Relaxed crystal structures

BaErAgSe3 (Cmcm), relaxed in r2SCAN:
{"group": "Cmcm", "cell": {"a": 4.249, "b": 14.199, "c": 10.674}, "sites": [["Ag", "4c", 0, 0.4682, 0.25], ["Ba", "4c", 0, 0.7503, 0.25], ["Er", "4a", 0, 0, 0], ["Se", "4c", 0, 0.0778, 0.25], ["Se", "8f", 0, 0.3653, 0.0481]]}

RaYCuSe3 (Cmcm), relaxed in r2SCAN:
{"group": "Cmcm", "cell": {"a": 4.205, "b": 14.334, "c": 10.687}, "sites": [["Cu", "4c", 0, 0.4663, 0.25], ["Ra", "4c", 0, 0.745, 0.25], ["Y", "4a", 0, 0, 0], ["Se", "4c", 0, 0.0634, 0.25], ["Se", "8f", 0, 0.3692, 0.0603]]}

BaYCuSe3 (Cmcm), relaxed in PBE:
{"group": "Cmcm", "cell": {"a": 4.178, "b": 14.085, "c": 10.682}, "sites": [["Cu", "4c", 0, 0.4691, 0.25], ["Ba", "4c", 0, 0.7479, 0.25], ["Y", "4a", 0, 0, 0], ["Se", "4c", 0, 0.07, 0.25], ["Se", "8f", 0, 0.3663, 0.0626]]}
